Relaxed point defects in ScTi2N (Cmmm)

Each is one defect in a periodic cell, named by the atoms that it adds and removes. Nearby atoms may have rearranged, and its site needn't be the most stable one. Unless it was free, the lattice is the bulk crystal's, which may come from another functional.

Cu in place of one Sc atom (CuN12Sc11Ti24), relaxed in r2SCAN:
48
Lattice="-9.1758 0 3.0389 4.5879 -8.6748 0 6.8819 4.3374 6.0779" pbc="T T T"
Ti 2.32 -7.299 1.478
Ti 0.005 -5.711 1.526
Ti 4.604 -5.701 1.505
Ti 0.012 -2.965 1.506
Ti -2.27 -1.366 1.478
Ti 2.296 -1.366 1.488
Sc -6.877 -4.335 3.041
N -4.579 -4.321 3.041
Sc -2.281 -4.319 3.042
N 0.009 -4.333 3.04
Sc 2.3 -4.339 3.048
N 4.592 -4.335 3.036
Cu -9.17 0.002 3.041
N -6.78 0.002 3.046
Sc -4.516 0.007 3.031
N -2.246 0.004 2.995
Sc 0.013 0.007 3.01
N 2.286 0.006 2.998
Sc 6.89 -4.333 3.053
Ti -2.287 -7.3 4.524
Ti -2.266 -1.363 4.546
Ti 2.285 -1.37 4.549
Ti 2.281 1.369 4.545
Ti 0.023 -5.7 4.576
Ti 4.581 -5.711 4.567
Ti -4.57 -2.955 4.564
Ti 0.02 -2.962 4.572
Ti 4.57 -2.969 4.575
Ti 6.874 -1.377 4.557
Ti -2.276 1.379 4.553
Ti 4.591 2.969 4.596
N 0.018 -4.337 6.123
Sc 2.292 -4.339 6.111
N 4.55 -4.336 6.126
Sc 6.821 -4.338 6.089
N 9.085 -4.333 6.075
Sc -4.586 0.002 6.068
N -2.287 0.004 6.084
Sc 0.004 0.007 6.073
N 2.295 0.001 6.081
Sc 4.586 -0.012 6.079
N 6.884 -0.01 6.08
Ti 0.009 -2.965 7.633
Ti 4.575 -2.965 7.643
Ti 2.293 -1.366 7.615
Ti -2.3 1.37 7.616
Ti 2.299 1.379 7.594
Ti -0.015 2.968 7.642

Cu in place of one Ti atom (CuN12Sc12Ti23), relaxed in r2SCAN:
48
Lattice="-9.1758 0 3.0389 4.5879 -8.6748 0 6.8819 4.3374 6.0779" pbc="T T T"
Sc 2.295 -4.337 0.013
Ti 2.312 -7.277 1.523
Cu 4.592 -5.84 1.518
Ti 0.021 -5.709 1.515
Ti 0.005 -2.96 1.52
Ti -2.27 -1.352 1.513
Ti 2.294 -1.371 1.52
N -4.588 -4.274 3.016
N -0.002 -4.335 3.035
Sc 2.29 -4.343 3.025
N -6.883 0.011 3.031
Sc -4.589 -0.015 3.031
N -2.288 0.022 3.044
N 2.287 0.013 3.045
Sc 4.581 -0.012 3.044
Sc -2.294 -4.342 3.051
N 4.585 -4.276 3.061
Sc 0.003 0.008 3.056
Ti 4.586 -5.725 4.497
Ti -2.309 -7.294 4.556
Ti -0.024 -5.709 4.559
Ti -4.596 -3.031 4.558
Ti -0.01 -2.966 4.55
Ti 4.587 -2.935 4.578
Ti -2.305 -1.39 4.554
Ti 2.278 -1.372 4.58
Ti 6.889 -1.372 4.565
Ti -2.326 1.367 4.585
Ti 2.316 1.364 4.584
Ti 4.59 2.968 4.567
N 4.586 -4.354 6.039
Sc 6.884 -4.35 6.075
Sc -2.296 -4.343 6.064
N -0.003 -4.341 6.073
Sc 2.292 -4.338 6.075
N 9.19 -4.303 6.077
N -2.301 -0.01 6.084
Sc -0.002 0.006 6.082
N 2.291 -0.012 6.119
Sc 4.587 -0.013 6.084
N 6.885 0.007 6.078
Ti -0.018 -2.966 7.571
Ti 4.62 -2.973 7.571
Ti -2.297 1.376 7.604
Ti 2.313 1.414 7.579
Ti -0.009 2.961 7.576
Ti 2.3 -1.381 7.657
Sc 2.302 -4.329 9.102

Cu in place of one N atom (CuN11Sc12Ti24), relaxed in r2SCAN:
48
Lattice="-9.1758 0 3.0389 4.5879 -8.6748 0 6.8819 4.3374 6.0779" pbc="T T T"
Ti 0.007 -5.596 1.431
Ti 4.508 -5.759 1.523
Ti -0.007 -2.925 1.498
Ti -2.259 -1.459 1.486
Ti 2.256 -1.408 1.548
Ti 2.192 -7.375 1.568
Cu -0.536 -7.219 3.037
N -4.62 -4.396 3.044
Sc -2.308 -4.378 3.043
N -0.008 -4.283 3.042
Sc 2.25 -4.318 3.045
Sc -4.44 -0.693 3.039
N -2.262 -0.115 3.046
Sc -0.009 -0.031 3.028
N 2.275 -0.018 3.047
N 4.538 -4.398 3.061
Sc 6.837 -4.371 3.06
Ti 6.837 -1.359 4.547
Ti -2.374 1.306 4.52
Ti -2.401 -7.271 4.639
Ti 4.544 -5.764 4.562
Ti -4.625 -3.046 4.598
Ti 4.57 -3.002 4.552
Ti -0.014 -2.933 4.582
Ti -2.252 -1.458 4.601
Ti 2.299 -1.398 4.557
Ti 2.273 1.353 4.568
Ti 4.539 2.972 4.575
Ti 0.006 -5.603 4.651
Sc -4.628 -0.014 6.009
N 6.853 0.059 6.014
N 4.546 -4.373 6.067
N 9.114 -4.357 6.104
N -0.046 -4.279 6.144
Sc 2.26 -4.328 6.111
Sc 11.4 -4.326 6.081
N -2.328 -0.017 6.056
Sc -0.029 -0.005 6.073
N 2.266 -0.042 6.059
Sc 4.56 -0.011 6.06
Sc 6.821 -4.374 6.152
Ti 4.483 -2.945 7.513
Ti -2.344 1.403 7.543
Ti 2.244 -1.405 7.594
Ti 2.254 1.299 7.566
Ti -0.065 2.915 7.568
Ti -0.078 -2.943 7.659
Sc -0.027 0.054 9.101
